Relaxed point defects in BeGeN2 (I-42d)

Each is one defect in a periodic cell, named by the atoms that it adds and removes. Nearby atoms may have rearranged, and its site needn't be the most stable one. Unless it was free, the lattice is the bulk crystal's, which may come from another functional.

One interstitial F atom (Be24FGe24N48, charge -1), loosely relaxed in r2SCAN:
97
Lattice="-6.2658 -6.2658 -4.2143 6.2658 -6.2658 -4.2143 4.1772 -4.1772 8.4286" pbc="T T T"
N 0.964 -11.481 -7.376
Be 0.002 -10.447 -6.326
N -1.04 -11.386 -5.264
N 1.035 -9.492 -5.277
Be -2.07 -10.442 -4.222
Be 2.077 -10.439 -4.213
Ge -4.098 -8.332 -4.239
Ge 0.006 -8.348 -4.22
Ge 4.156 -8.335 -4.231
N 3.016 -13.59 -3.172
N 1.127 -11.498 -3.168
N -1.127 -9.394 -3.166
N 2.96 -9.394 -3.167
F 5.35 -9.391 -3.167
N -2.999 -7.274 -3.168
N 1.127 -7.293 -3.168
N 5.273 -7.158 -3.212
N -1.123 -5.215 -3.18
N 3.014 -5.194 -3.171
Be 6.242 -8.38 -2.153
Be -2.092 -4.161 -2.151
Be 2.077 -12.537 -2.111
Ge 4.155 -10.452 -2.104
Ge 0.01 -10.44 -2.116
Be 2.078 -8.352 -2.119
Be -2.068 -8.342 -2.113
Ge -4.174 -6.271 -2.115
Ge 0.001 -6.248 -2.106
Ge 4.157 -6.227 -2.113
Be 2.086 -4.155 -2.117
N -1.091 -3.191 -1.194
N 1.041 -13.488 -1.062
N 1.038 -9.303 -1.05
N -1.036 -7.402 -1.068
N 3.132 -7.387 -1.058
N 7.306 -7.407 -1.067
N -3.132 -5.132 -1.064
N 1.045 -5.115 -1.051
N 3.171 -3.219 -1.088
N 3.105 -11.595 -1.044
N -3.09 -9.295 -1.036
N 5.17 -9.33 -0.927
Be 4.171 -16.674 -0.011
Be 0.01 -12.528 -0.008
Be 4.175 -12.537 -0.007
Ge 6.263 -10.452 0.011
Ge -2.06 -10.425 0.008
Ge 2.084 -10.436 -0.001
Be 4.169 -8.359 0.031
Be 0.009 -8.342 -0.002
Ge -2.105 -6.291 -0.011
Ge 2.093 -6.254 0.001
Ge 6.263 -6.275 -0.012
Be -0.02 -4.148 0.037
N 3.234 -13.586 1.036
N 3.266 -5.244 1.05
N 1.187 -3.128 1.048
N 0.956 -11.483 1.054
N 5.124 -11.505 1.055
N -0.934 -9.381 1.063
N 3.207 -9.399 1.069
N 7.407 -9.403 1.051
N 0.969 -7.311 1.053
N 5.135 -7.304 1.06
N -0.988 -5.358 1.09
Ge 2.112 -12.531 2.08
Ge 6.26 -12.538 2.102
Be 0.007 -10.437 2.113
Be 4.177 -10.442 2.1
Be 8.356 -10.433 2.093
Ge 6.269 -8.357 2.094
Ge -2.091 -8.336 2.096
Ge 2.091 -8.346 2.113
Be -0.004 -6.289 2.105
Be 4.196 -6.269 2.104
Ge 2.169 -4.188 2.125
N 3.14 -11.395 3.149
N 7.283 -11.373 3.135
N 5.217 -9.48 3.148
N 9.399 -9.472 3.137
N -1.028 -11.394 3.159
N 1.051 -9.483 3.163
N -1.044 -7.227 3.166
N 3.141 -7.21 3.161
N 1.056 -5.3 3.152
N 5.234 -5.303 3.16
Be 2.108 -10.426 4.209
Be 6.254 -10.431 4.201
Ge -0.003 -8.355 4.211
Ge 8.352 -8.356 4.204
Ge 4.188 -8.342 4.21
Be 2.093 -6.25 4.206
Be 2.083 -2.098 4.207
N 1.124 -7.298 5.242
N 3.055 -5.194 5.248
N 5.325 -7.29 5.251
Ge 4.181 -6.247 6.301

One interstitial F atom (Be24FGe24N48, charge +1), loosely relaxed in r2SCAN:
97
Lattice="-6.2658 -6.2658 -4.2143 6.2658 -6.2658 -4.2143 4.1772 -4.1772 8.4286" pbc="T T T"
N 0.988 -11.489 -7.34
Be 0.007 -10.441 -6.316
N -1.038 -11.413 -5.286
N 1.066 -9.467 -5.277
Ge 4.045 -8.332 -4.339
Be 2.094 -14.612 -4.182
Be -2.072 -10.45 -4.212
Be 2.102 -10.47 -4.227
Ge 0.007 -8.356 -4.193
Be -2.079 -6.321 -4.198
N 1.143 -11.497 -3.17
N -1.116 -9.407 -3.153
N 3.062 -9.428 -3.211
N 5.272 -7.359 -3.238
N -3.055 -7.335 -3.178
N 3.067 -13.595 -3.097
N 1.168 -7.323 -3.147
N -1.093 -5.328 -3.128
N 3.031 -5.195 -3.132
Be 2.09 -12.53 -2.085
Ge 0.03 -10.448 -2.104
Ge 4.183 -10.444 -2.112
Be 2.117 -8.369 -2.106
Be 6.254 -8.384 -2.115
Be -2.068 -8.349 -2.113
Ge -4.19 -6.339 -2.094
Ge 4.18 -6.284 -2.136
Be 2.088 -4.174 -2.061
Ge 0.07 -6.321 -2.048
Be -2.028 -4.574 -2.024
N -1.974 -3.003 -2.018
N 3.131 -11.568 -1.051
N 5.207 -9.296 -1.065
N 3.159 -7.416 -1.055
N 1.031 -13.473 -1.023
N 1.071 -9.31 -1.047
N -3.074 -9.242 -1.027
N -1.01 -7.431 -1.024
N 7.286 -7.423 -1.038
N -3.123 -5.242 -1.015
N 1.093 -5.171 -0.988
N 3.138 -3.232 -1.04
F -0.544 -3.262 -0.5
Ge 2.082 -14.604 0.024
Be -0.005 -12.518 0.035
Be 4.172 -12.505 0.017
Ge 2.095 -10.443 0.024
Ge 6.265 -10.397 -0.01
Ge -2.007 -10.345 0.008
Be 0.051 -8.35 0.037
Be 4.179 -8.353 0.008
Ge 2.162 -6.295 0.043
Ge 6.255 -6.272 0.007
Ge 2.06 -2.118 -0.012
Be -0.023 -0.026 -0.018
Ge -2.053 -6.337 0.062
Be 0.22 -4.344 0.259
N 5.074 -11.405 1.03
N 3.233 -13.566 1.065
N 0.957 -11.482 1.089
N -0.891 -9.359 1.115
N 3.208 -9.376 1.077
N 7.376 -9.354 1.061
N 0.987 -7.3 1.089
N 5.119 -7.3 1.074
N -0.934 -5.274 1.114
N 3.276 -5.224 1.089
N 1.056 -3.155 1.161
Ge 2.093 -12.538 2.125
Be -0.011 -10.456 2.141
Be 4.141 -10.397 2.118
Be 8.342 -10.348 2.09
Ge 2.093 -8.345 2.149
Ge 6.245 -8.332 2.135
Be 4.202 -6.255 2.144
Ge 6.153 -12.359 2.151
Ge -2.043 -8.343 2.183
Be 0.042 -6.268 2.16
Ge 2.192 -4.157 2.171
N 3.144 -11.407 3.173
N 7.229 -11.243 3.172
N 1.07 -9.48 3.234
N 5.183 -9.459 3.184
N 9.403 -9.466 3.188
N 3.12 -7.199 3.214
N 1.06 -5.26 3.16
N 5.247 -5.285 3.191
N -0.978 -7.204 3.25
Be 6.236 -10.373 4.248
Be 2.119 -6.104 4.162
Ge 4.147 -8.36 4.254
Ge 0.054 -8.345 4.299
N 3.05 -5.05 5.197
N 5.257 -7.318 5.319
N 1.195 -6.984 5.341
Ge 4.036 -6.236 6.202
N 5.14 -5.188 7.357

One interstitial F atom (Be24FGe24N48, charge +3), loosely relaxed in r2SCAN:
97
Lattice="-6.2658 -6.2658 -4.2143 6.2658 -6.2658 -4.2143 4.1772 -4.1772 8.4286" pbc="T T T"
N 0.956 -11.493 -7.33
Be -0.008 -10.428 -6.298
N -1.03 -11.403 -5.26
N 1.022 -9.451 -5.239
Be 2.088 -14.614 -4.187
Ge 0.002 -12.532 -4.195
Be -2.066 -10.45 -4.19
Be 2.089 -10.446 -4.211
Ge -4.125 -8.377 -4.172
Ge 4.021 -8.258 -4.208
Be -2.057 -6.314 -4.199
Be 6.249 -6.27 -4.201
Be 2.074 -6.194 -4.157
Ge -0.032 -8.354 -4.147
N 1.148 -11.482 -3.164
N 3.065 -9.428 -3.194
N 5.293 -7.34 -3.206
N -1.01 -5.35 -3.152
N 3.048 -13.582 -3.129
N -1.138 -9.408 -3.114
N -3.018 -7.316 -3.127
N 1.186 -7.339 -3.143
N 3.054 -5.205 -3.129
Be 2.096 -12.515 -2.095
Ge 0.032 -10.444 -2.092
Ge 4.197 -10.437 -2.097
Be -2.063 -8.355 -2.067
Be 2.112 -8.366 -2.081
Be 6.263 -8.37 -2.104
Ge -4.193 -6.321 -2.086
Ge 4.188 -6.263 -2.093
Be -1.972 -4.72 -2.086
Be 2.137 -4.189 -2.052
Ge 0.11 -6.343 -2.035
N 3.132 -11.556 -1.059
N 5.227 -9.291 -1.059
N 1.062 -13.477 -1.036
N -3.106 -9.289 -1.003
N 1.068 -9.305 -1.036
N -1.006 -7.424 -1.01
N 3.16 -7.41 -1.044
N 7.295 -7.416 -1.037
N -3.106 -5.217 -1.014
N 1.095 -5.149 -0.997
N 3.161 -3.225 -1.028
F -0.637 -3.162 -0.814
Ge 2.097 -14.607 0.025
Be 0.058 -12.515 -0.002
Be 4.145 -12.5 -0.002
Ge -2.015 -10.384 0.008
Ge 2.11 -10.427 0.023
Ge 6.266 -10.396 0.006
Be 0.045 -8.356 0.041
Be 4.189 -8.344 0.02
Ge 2.152 -6.287 0.046
Ge -2.041 -6.321 0.069
Be 0.182 -4.279 0.163
N 5.024 -11.364 1.02
N 3.242 -13.565 1.063
N 0.974 -11.475 1.083
N -0.915 -9.383 1.113
N 3.206 -9.351 1.083
N 7.406 -9.384 1.07
N 0.975 -7.292 1.094
N 5.138 -7.303 1.079
N -0.921 -5.213 1.073
N 3.262 -5.228 1.1
N 1.012 -3.145 1.11
Ge 2.11 -12.534 2.121
Be 0.064 -10.418 2.137
Be 4.12 -10.361 2.119
Be 8.351 -10.387 2.123
Ge -2.095 -8.35 2.137
Ge 2.096 -8.325 2.144
Ge 6.276 -8.335 2.128
Be 0.031 -6.262 2.138
Be 4.225 -6.253 2.132
Ge 2.151 -4.165 2.149
Ge 6.007 -12.277 2.222
N -0.992 -11.375 3.218
N 3.144 -11.399 3.181
N 7.254 -11.28 3.164
N 1.087 -9.469 3.227
N 5.217 -9.463 3.182
N 9.405 -9.488 3.185
N -1.043 -7.197 3.179
N 3.138 -7.213 3.235
N 1.074 -5.299 3.21
N 5.254 -5.304 3.197
Be 2.273 -6.077 4.085
Ge -0.085 -8.409 4.172
Ge 4.2 -8.358 4.253
N 5.344 -7.331 5.31
N 3.081 -5.205 5.304
N 0.832 -7.145 5.376
N 1.705 -7.431 6.224
Ge 4.379 -6.12 6.233

One interstitial F atom (Be24FGe24N48, atomic moments summing to 0.8 μB), loosely relaxed in r2SCAN:
97
Lattice="-6.2658 -6.2658 -4.2143 6.2658 -6.2658 -4.2143 4.1772 -4.1772 8.4286" pbc="T T T"
F -0.338 -11.623 -7.562
N 1.453 -11.118 -7.021
Be 0.021 -10.388 -6.261
N -1.061 -11.4 -5.232
N 1.044 -9.434 -5.208
Be 2.074 -10.459 -4.192
Be -2.09 -10.438 -4.207
Ge 4.096 -8.442 -4.245
Ge -0.002 -8.315 -4.186
N 3.049 -13.573 -3.173
N 1.13 -11.506 -3.166
N -1.131 -9.39 -3.155
N 5.216 -7.478 -3.187
N -3.022 -7.319 -3.171
N -1.129 -5.22 -3.168
N 3.063 -5.223 -3.168
N 2.993 -9.443 -3.149
N 1.143 -7.285 -3.142
Be 2.085 -12.542 -2.115
Ge 0.007 -10.446 -2.12
Ge 4.165 -10.448 -2.106
Be -2.071 -8.365 -2.108
Be 2.084 -8.354 -2.1
Be 6.243 -8.392 -2.137
Ge 4.198 -6.29 -2.13
Ge 0.009 -6.248 -2.097
Be -2.056 -4.175 -2.111
Be 2.106 -4.177 -2.113
Ge -4.049 -6.311 -2.014
N 1.041 -13.487 -1.061
N 3.127 -11.589 -1.062
N -3.129 -9.304 -1.059
N 1.046 -9.315 -1.057
N 5.211 -9.32 -1.062
N -1.028 -7.398 -1.052
N 3.135 -7.403 -1.056
N 7.297 -7.395 -1.084
N -1.034 -3.241 -1.068
N 3.126 -3.202 -1.052
N -3.054 -5.127 -0.987
N 1.055 -5.118 -1.049
Ge 2.107 -14.626 -0.018
Be 0.003 -12.532 -0.012
Be 4.16 -12.531 0.003
Ge 2.085 -10.455 -0.007
Ge 6.246 -10.457 -0.022
Ge -2.071 -10.437 -0.015
Be 0.015 -8.358 -0.009
Be 4.179 -8.361 -0.013
Ge -2.037 -6.272 0.041
Ge 2.103 -6.26 -0.009
Ge 6.255 -6.269 0
Be 0.014 -4.173 0.003
Ge 2.074 -2.077 0.003
N 3.207 -13.521 1.048
N 5.123 -11.498 1.039
N -0.941 -9.393 1.039
N 3.234 -9.413 1.035
N 7.367 -9.4 1.004
N 0.966 -7.309 1.045
N 5.128 -7.323 1.046
N 0.936 -11.476 1.056
N -0.924 -5.213 1.081
N 3.226 -5.219 1.056
N 0.963 -3.136 1.051
Be 8.301 -10.453 2.019
Ge 2.081 -12.51 2.107
Ge 6.253 -12.531 2.098
Be -0.01 -10.427 2.096
Be 4.182 -10.45 2.1
Ge -2.102 -8.378 2.083
Ge 2.119 -8.356 2.074
Ge 6.27 -8.358 2.096
Be 0.016 -6.263 2.102
Be 4.187 -6.266 2.096
Ge 2.095 -4.178 2.103
N 9.277 -9.503 2.983
N 7.298 -11.41 3.143
N 1.067 -9.487 3.137
N 3.146 -7.224 3.145
N 5.228 -5.311 3.148
N -1.083 -11.374 3.174
N 3.132 -11.38 3.164
N 5.229 -9.495 3.152
N -1.056 -7.243 3.157
N 1.053 -5.316 3.154
Be 10.138 -10.63 4.022
Be 2.104 -10.437 4.205
Be 6.278 -10.44 4.213
Ge 4.187 -8.359 4.202
Ge 0.13 -8.261 4.155
Be 2.128 -6.235 4.198
Be 2.082 -2.097 4.203
N 3.064 -5.218 5.238
N 5.319 -7.313 5.261
N 1.212 -7.237 5.264
Ge 4.171 -6.278 6.3

One interstitial F atom (Be24FGe24N48, charge +2, atomic moments summing to 0.7 μB), loosely relaxed in r2SCAN:
97
Lattice="-6.2658 -6.2658 -4.2143 6.2658 -6.2658 -4.2143 4.1772 -4.1772 8.4286" pbc="T T T"
N 0.974 -11.491 -7.331
Be -0.001 -10.437 -6.308
N -1.035 -11.417 -5.281
N 1.041 -9.458 -5.263
Ge 4.018 -8.29 -4.306
Be -2.066 -10.459 -4.202
Be 2.093 -10.463 -4.225
Ge -4.139 -8.382 -4.186
Ge -0.012 -8.358 -4.168
Be -2.066 -6.314 -4.19
Be 6.256 -6.269 -4.207
N 1.141 -11.494 -3.167
N 3.062 -9.425 -3.22
N 5.281 -7.359 -3.244
N 3.058 -13.597 -3.108
N -1.129 -9.414 -3.133
N -3.026 -7.328 -3.137
N 1.175 -7.332 -3.146
N -1.055 -5.336 -3.128
N 3.045 -5.202 -3.132
Be 2.093 -12.524 -2.093
Ge 0.029 -10.45 -2.097
Ge 4.19 -10.433 -2.119
Be -2.061 -8.36 -2.079
Be 2.115 -8.367 -2.101
Be 6.254 -8.381 -2.119
Ge -4.193 -6.332 -2.084
Ge 4.185 -6.286 -2.125
Be 2.124 -4.191 -2.054
Ge 0.089 -6.338 -2.041
Be -2.01 -4.658 -2.039
N 3.133 -11.557 -1.065
N 5.213 -9.291 -1.068
N 3.16 -7.418 -1.054
N 1.048 -13.477 -1.031
N -3.095 -9.282 -1.006
N 1.07 -9.31 -1.046
N -1.006 -7.434 -1.012
N 7.285 -7.428 -1.04
N -3.122 -5.247 -1.003
N 1.1 -5.166 -0.998
N 3.156 -3.231 -1.035
F -0.547 -3.203 -0.738
Ge 2.091 -14.608 0.023
Be 0.039 -12.513 0.009
Be 4.155 -12.498 -0.001
Ge -2.02 -10.379 0.02
Ge 2.108 -10.43 0.019
Ge 6.259 -10.393 -0.004
Be 0.048 -8.357 0.038
Be 8.353 -8.353 0.034
Be 4.182 -8.349 0.013
Ge 2.16 -6.296 0.042
Ge 6.257 -6.274 0.013
Ge -2.051 -6.338 0.068
Be 0.203 -4.298 0.184
N 5.033 -11.376 1.02
N 3.237 -13.564 1.061
N 0.972 -11.474 1.084
N -0.903 -9.378 1.114
N 3.204 -9.358 1.081
N 7.389 -9.373 1.068
N 0.98 -7.296 1.091
N 5.125 -7.304 1.08
N -0.925 -5.231 1.074
N 3.267 -5.229 1.095
N 1.032 -3.15 1.123
Ge 2.106 -12.533 2.123
Be 0.054 -10.416 2.145
Be 4.125 -10.373 2.124
Be 8.338 -10.371 2.119
Ge 6.256 -8.336 2.135
Be 0.034 -6.257 2.144
Be 4.205 -6.257 2.147
Ge 6.067 -12.319 2.168
Ge -2.065 -8.351 2.164
Ge 2.095 -8.329 2.152
Ge 2.162 -4.17 2.16
N -1.007 -11.384 3.206
N 3.143 -11.402 3.182
N 7.217 -11.246 3.163
N 1.082 -9.463 3.241
N 5.19 -9.452 3.19
N 9.407 -9.481 3.19
N -1.013 -7.198 3.211
N 3.117 -7.196 3.24
N 1.061 -5.273 3.184
N 5.247 -5.299 3.201
Be 2.131 -6.131 4.176
Be 6.235 -10.368 4.26
Ge -0.012 -8.357 4.253
Ge 4.161 -8.354 4.26
N 5.313 -7.327 5.315
N 1.017 -7.029 5.322
N 3.071 -5.162 5.294
Ge 4.318 -6.129 6.239
N 1.893 -7.304 6.318
